Relaxed structures: Pnnm RuP2(010) on Cm ScAl3N4(010) [wurtzite (11-20)]

4 cells of RuP2(010) on 1 of ScAl3N4(010), with [001] along [001]; the film is strained by −1.0% and −3.2% in the plane and +0.6% along its normal. The learned potential PET-MAD placed the film on the substrate, for up to three pairs of terminations. DFT then relaxed up to 6 Å on each side of the interface, with the rest of the substrate held and the rest of the film rigid, and the same atoms of each slab alone.

The interface (36 Al, 48 N, 64 P, 32 Ru and 12 Sc atoms), relaxed in r2SCAN+rVV10:
192
Lattice="5.592 0 0 0.0003 10.1111 0 0 0 56" pbc="T T F"
Sc 2.716 4.989 7.196
N 4.553 9.406 7.277
N 4.642 4.471 7.479
Al 3.014 0.13 7.646
N 2.858 1.934 7.562
N 2.779 6.927 7.557
Al 4.407 7.66 7.681
Al 4.484 2.709 7.773
N 1.727 4.414 8.89
Sc 0.026 10.06 8.872
Al 1.829 2.548 9.017
Al 5.574 5.096 8.969
N 0.002 7.06 9.024
Al 1.869 7.601 9.012
N 2.005 9.515 9.01
N 0.006 2.033 9.067
Sc 2.772 5.04 10.548
N 4.581 9.48 10.548
Al 2.841 0.035 10.616
N 2.82 2.008 10.621
N 4.776 4.523 10.613
N 2.784 7.117 10.636
Al 4.636 7.603 10.642
Al 4.686 2.615 10.658
N 0.002 2.079 12.202
Al 1.863 2.544 12.202
N 1.758 4.414 12.202
Al 0.037 5.108 12.202
N 0.039 7.068 12.202
Al 1.907 7.681 12.202
N 1.998 9.583 12.202
Sc 0.002 10.11 12.202
Al 2.833 0.052 13.803
N 2.835 2.012 13.803
Al 4.702 2.625 13.803
N 4.794 4.527 13.803
Sc 2.797 5.054 13.803
N 2.798 7.134 13.803
Al 4.659 7.6 13.803
N 4.554 9.47 13.803
N 0.002 2.079 15.403
Al 1.863 2.544 15.403
N 1.758 4.414 15.403
Al 0.037 5.108 15.403
N 0.039 7.068 15.403
Al 1.907 7.681 15.403
N 1.998 9.583 15.403
Sc 0.002 10.11 15.403
Al 2.833 0.052 17.004
N 2.835 2.012 17.004
Al 4.702 2.625 17.004
N 4.794 4.527 17.004
Sc 2.797 5.054 17.004
N 2.798 7.134 17.004
Al 4.659 7.6 17.004
N 4.554 9.47 17.004
N 0.002 2.079 18.605
Al 1.863 2.544 18.605
N 1.758 4.414 18.605
Al 0.037 5.108 18.605
N 0.039 7.068 18.605
Al 1.907 7.681 18.605
N 1.998 9.583 18.605
Sc 0.002 10.11 18.605
Al 2.832 0.058 20.196
N 2.831 2.022 20.188
Al 4.7 2.617 20.199
N 4.791 4.522 20.206
Sc 2.788 5.03 20.244
N 2.802 7.109 20.168
Al 4.649 7.604 20.197
N 4.565 9.482 20.231
Al 1.891 7.668 21.724
N 5.583 2.043 21.805
Al 1.837 2.553 21.754
Al 0.015 5.097 21.823
N 0.022 7.072 21.819
N 1.967 9.567 21.75
N 1.748 4.419 21.869
Sc 5.567 10.066 21.89
N 2.823 1.98 23.3
N 2.789 7.079 23.27
Al 2.737 0.034 23.391
Al 4.643 2.617 23.35
N 4.717 4.494 23.376
Al 4.596 7.587 23.381
N 4.453 9.439 23.487
Sc 2.723 5.028 23.579
Al 1.854 7.719 24.715
Al 1.836 2.548 24.777
N 1.691 9.539 24.806
N 0.02 1.992 24.943
N 0.072 6.962 24.985
N 1.593 4.362 25.097
Al 5.447 4.977 25.073
Sc 5.38 10.024 25.181
P 5.477 2.434 26.593
P 5.555 7.457 26.642
P 2.913 7.361 26.74
P 2.959 2.301 26.771
Ru 1.479 4.03 27.361
Ru 4.31 4.139 27.38
Ru 1.481 9.134 27.357
Ru 4.252 9.081 27.488
P 0.037 0.741 28.057
P 0.096 5.794 28.08
P 2.865 0.702 28.202
P 2.823 5.758 28.157
P 1.462 3.293 29.537
P 1.448 8.347 29.546
P 4.245 3.314 29.576
P 4.255 8.342 29.638
Ru 0.054 1.594 30.305
Ru 0.068 6.633 30.318
Ru 2.852 6.616 30.348
Ru 2.854 1.556 30.353
P 1.453 4.895 31.074
P 4.26 4.912 31.101
P 1.442 9.969 31.067
P 4.266 9.982 31.117
P 0.06 2.372 32.532
P 2.856 2.372 32.532
P 0.06 7.428 32.532
P 2.856 7.428 32.532
Ru 1.457 4.093 33.29
Ru 4.253 4.093 33.29
Ru 1.457 9.149 33.29
Ru 4.253 9.149 33.29
P 0.061 0.761 34.047
P 2.857 0.761 34.047
P 0.062 5.816 34.047
P 2.858 5.816 34.047
P 1.463 3.289 35.495
P 4.259 3.289 35.495
P 1.463 8.345 35.495
P 4.259 8.345 35.495
Ru 0.065 1.569 36.251
Ru 2.861 1.569 36.251
Ru 0.065 6.624 36.251
Ru 2.861 6.624 36.251
P 1.461 4.9 37.009
P 4.256 4.9 37.009
P 1.461 9.956 37.009
P 4.257 9.956 37.009
P 0.06 2.372 38.458
P 2.856 2.372 38.458
P 0.06 7.428 38.458
P 2.856 7.428 38.458
Ru 1.457 4.093 39.215
Ru 4.253 4.093 39.215
Ru 1.457 9.149 39.215
Ru 4.253 9.149 39.215
P 0.061 0.761 39.972
P 2.857 0.761 39.972
P 0.062 5.816 39.972
P 2.858 5.816 39.972
P 1.463 3.289 41.42
P 4.259 3.289 41.42
P 1.463 8.345 41.42
P 4.259 8.345 41.42
Ru 0.065 1.569 42.177
Ru 2.861 1.569 42.177
Ru 0.065 6.624 42.177
Ru 2.861 6.624 42.177
P 1.461 4.9 42.934
P 4.256 4.9 42.934
P 1.461 9.956 42.934
P 4.257 9.956 42.934
P 0.065 2.377 44.389
P 2.861 2.377 44.389
P 0.065 7.433 44.389
P 2.861 7.433 44.389
Ru 1.461 4.088 45.122
Ru 4.257 4.088 45.122
Ru 1.461 9.144 45.122
Ru 4.257 9.144 45.122
P 0.065 0.746 45.9
P 2.861 0.746 45.9
P 0.065 5.802 45.9
P 2.861 5.802 45.9
P 1.462 3.264 47.334
P 4.258 3.264 47.334
P 1.462 8.32 47.334
P 4.258 8.32 47.334
Ru 0.063 1.524 47.994
Ru 2.859 1.524 47.994
Ru 0.063 6.58 47.994
Ru 2.859 6.58 47.994
P 1.455 4.846 48.868
P 4.25 4.846 48.868
P 1.455 9.901 48.868
P 4.251 9.901 48.868

The strained slab of Pnnm RuP2(010) alone (64 P and 32 Ru atoms), relaxed in r2SCAN+rVV10:
96
Lattice="5.592 0 0 0.0003 10.1111 0 0 0 35.84" pbc="T T F"
P 0.081 2.371 6.747
P 2.868 2.371 6.747
P 0.072 7.427 6.748
P 2.876 7.427 6.747
Ru 1.475 4.074 7.677
Ru 4.271 4.072 7.674
Ru 1.474 9.128 7.674
Ru 4.27 9.129 7.677
P 0.076 0.798 8.298
P 2.871 0.798 8.298
P 0.076 5.853 8.298
P 2.873 5.853 8.298
P 1.475 3.328 9.752
P 4.271 3.327 9.751
P 1.474 8.383 9.751
P 4.27 8.383 9.752
Ru 0.077 1.615 10.518
Ru 2.872 1.615 10.518
Ru 0.076 6.671 10.518
Ru 2.872 6.671 10.518
P 1.474 4.959 11.267
P 4.27 4.959 11.267
P 1.475 10.014 11.267
P 4.271 10.015 11.267
P 0.077 2.416 12.719
P 2.873 2.416 12.719
P 0.077 7.472 12.719
P 2.873 7.472 12.719
Ru 1.474 4.138 13.477
Ru 4.27 4.138 13.477
Ru 1.475 9.194 13.477
Ru 4.271 9.194 13.477
P 0.079 0.805 14.234
P 2.875 0.805 14.234
P 0.079 5.861 14.234
P 2.875 5.861 14.234
P 1.48 3.334 15.682
P 4.276 3.334 15.682
P 1.48 8.389 15.682
P 4.276 8.389 15.682
Ru 0.082 1.613 16.438
Ru 2.878 1.613 16.438
Ru 0.082 6.669 16.438
Ru 2.878 6.669 16.438
P 1.478 4.945 17.196
P 4.274 4.945 17.196
P 1.478 10 17.196
P 4.274 10 17.196
P 0.077 2.416 18.645
P 2.873 2.416 18.645
P 0.077 7.472 18.645
P 2.873 7.472 18.645
Ru 1.474 4.138 19.402
Ru 4.27 4.138 19.402
Ru 1.475 9.194 19.402
Ru 4.271 9.194 19.402
P 0.079 0.805 20.159
P 2.875 0.805 20.159
P 0.079 5.861 20.159
P 2.875 5.861 20.159
P 1.48 3.334 21.607
P 4.276 3.334 21.607
P 1.48 8.389 21.607
P 4.276 8.389 21.607
Ru 0.082 1.613 22.364
Ru 2.878 1.613 22.364
Ru 0.082 6.669 22.364
Ru 2.878 6.669 22.364
P 1.478 4.945 23.121
P 4.274 4.945 23.121
P 1.478 10 23.121
P 4.274 10 23.121
P 0.082 2.422 24.576
P 2.878 2.422 24.576
P 0.082 7.478 24.576
P 2.878 7.478 24.576
Ru 1.478 4.133 25.308
Ru 4.274 4.133 25.308
Ru 1.478 9.189 25.308
Ru 4.274 9.189 25.308
P 0.082 0.791 26.087
P 2.878 0.791 26.087
P 0.082 5.846 26.087
P 2.878 5.846 26.087
P 1.479 3.309 27.521
P 4.275 3.309 27.521
P 1.479 8.364 27.521
P 4.275 8.364 27.521
Ru 0.08 1.569 28.181
Ru 2.876 1.569 28.181
Ru 0.081 6.624 28.181
Ru 2.876 6.624 28.181
P 1.472 4.89 29.055
P 4.268 4.89 29.055
P 1.472 9.946 29.055
P 4.268 9.946 29.055
